Relaxed crystal structures

RbTlS4 (P1), relaxed in r2SCAN+rVV10:
{"group": "P1", "cell": {"a": 5.09, "b": 5.198, "c": 6.658, "alpha": 84.5, "beta": 82.04, "gamma": 79.25}, "sites": [["Rb", "1a", 0, 0, 0], ["Tl", "1a", 0.1678, 0.3701, 0.4265], ["S", "1a", 0.469, 0.7477, 0.6213], ["S", "1a", 0.5, 0.4444, 0.8485], ["S", "1a", 0.5651, 0.5835, 0.1147], ["S", "1a", 0.8331, 0.8643, 0.5327]]}

RbSeS4 (P-1), relaxed in r2SCAN+rVV10:
{"group": "P-1", "cell": {"a": 5.005, "b": 7.603, "c": 9.695, "alpha": 113.11, "beta": 97.48, "gamma": 92.13}, "sites": [["Rb", "2i", 0.0678, 0.2505, 0.1589], ["Se", "2i", 0.294, 0.8234, 0.5266], ["S", "2i", 0.0789, 0.7418, 0.2855], ["S", "2i", 0.3154, 0.5442, 0.5417], ["S", "2i", 0.3553, 0.6682, 0.1392], ["S", "2i", 0.4929, 0.9005, 0.0997]]}

NaYS4 (P4/nbm), relaxed in r2SCAN+rVV10:
{"group": "P4/nbm", "origin": 2, "cell": {"a": 5.841, "c": 7.136}, "sites": [["Na", "2a", 0.25, 0.25, 0], ["Y", "2b", 0.25, 0.25, 0.5], ["S", "8m", 0.1229, 0.8771, 0.2678]]}

KLaS4 (P4/nbm), relaxed in r2SCAN+rVV10:
{"group": "P4/nbm", "origin": 2, "cell": {"a": 6.11, "c": 7.958}, "sites": [["K", "2a", 0.25, 0.25, 0], ["La", "2b", 0.25, 0.25, 0.5], ["S", "8m", 0.1284, 0.8716, 0.2815]]}
